Relaxed surfaces of NMoRe2 (P-6m2)

Miller indices refer to the conventional cell with roughly a = 2.8 Å, c = 14.4 Å. A slab's termination, or an adsorbate's site, needn't be the most stable one. Unless it was free, the lattice is the bulk crystal's, which may come from another functional.

A (0001) slab (4 Mo, 4 N and 8 Re atoms), relaxed in r2SCAN:
16
Lattice="2.8284 0 0 0 4.8989 0 0 0 28.9705" pbc="T T F"
N 1.414 0.705 7.642
Re 0 1.678 8.646
Re 1.414 4.035 8.735
Re 1.414 0.813 10.784
Re 0 3.326 10.867
Mo 0 1.649 13.092
Mo 1.414 4.1 13.071
N 1.414 0.833 14.487
N 0 3.282 14.484
Mo 0 1.65 15.9
Mo 1.414 4.098 15.878
Re 1.414 0.876 18.104
Re 0 3.263 18.186
Re 0 1.586 20.235
Re 1.414 4.128 20.325
N 0 3.154 21.329

A (0001) slab (2 Mo, 2 N and 4 Re atoms), relaxed in r2SCAN with the first 3 atoms held:
8
Lattice="2.8284 0 0 -1.4142 2.4494 0 0 0 27.5598" pbc="T T F"
Mo 0 1.633 13.088
N 1.414 0.816 14.485
Mo 0 1.633 15.882
N 1.414 0.816 7.605
Re 0 1.633 8.675
Re 1.414 0.816 10.887
Re 1.414 0.816 18.185
Re 0 1.633 20.237
